Relaxed crystal structures

Eu2BN2Br (R-3m), relaxed in r2SCAN:
{"group": "R-3m", "cell": {"a": 4.026, "c": 26.607}, "sites": [["Eu", "6c", 0, 0, 0.2513], ["B", "3a", 0, 0, 0], ["N", "6c", 0, 0, 0.0505], ["Br", "3b", 0, 0, 0.5]]}

Eu2BN2I (R-3m), relaxed in r2SCAN:
{"group": "R-3m", "cell": {"a": 4.09, "c": 27.722}, "sites": [["Eu", "6c", 0, 0, 0.2561], ["B", "3a", 0, 0, 0], ["N", "6c", 0, 0, 0.0485], ["I", "3b", 0, 0, 0.5]]}

Eu3BN2Br3 (R-3m), relaxed in r2SCAN:
{"group": "R-3m", "cell": {"a": 8.18, "c": 12.507}, "sites": [["Eu", "9d", 0.5, 0, 0.5], ["B", "3a", 0, 0, 0], ["N", "6c", 0, 0, 0.107], ["Br", "9e", 0.5, 0, 0]]}

Eu2BN2I (C2/m), relaxed in r2SCAN:
{"group": "C2/m", "cell": {"a": 9.665, "b": 4.173, "c": 7.302, "beta": 104.94}, "sites": [["Eu", "4i", 0.7479, 0, 0.2077], ["B", "2a", 0, 0, 0], ["N", "4i", 0.1431, 0, 0.0594], ["I", "2d", 0, 0.5, 0.5]]}

Eu3BN2Cl3 (C2), relaxed in r2SCAN:
{"group": "C2", "cell": {"a": 13.6, "b": 7.217, "c": 6.081, "beta": 136.86}, "sites": [["Eu", "2b", 0, 0.89, 0.5], ["Eu", "4c", 0.2183, 0.309, 0.5622], ["B", "2a", 0, 0.0157, 0], ["N", "4c", 0.1, 0.0113, 0.321], ["Cl", "2a", 0, 0.5491, 0], ["Cl", "4c", 0.2433, 0.6398, -0.0795]]}

Eu2BN2Cl (R-3m), relaxed in r2SCAN:
{"group": "R-3m", "cell": {"a": 3.988, "c": 25.77}, "sites": [["Eu", "6c", 0, 0, 0.2475], ["B", "3a", 0, 0, 0], ["N", "6c", 0, 0, 0.0521], ["Cl", "3b", 0, 0, 0.5]]}

Eu2BN2Br (Pnnm), relaxed in r2SCAN:
{"group": "Pnnm", "cell": {"a": 9.333, "b": 6.688, "c": 3.987}, "sites": [["Eu", "4g", 0.2491, 0.3358, 0], ["B", "2a", 0, 0, 0], ["N", "4g", 0.1436, -0.01, 0], ["Br", "2d", 0, 0.5, 0.5]]}
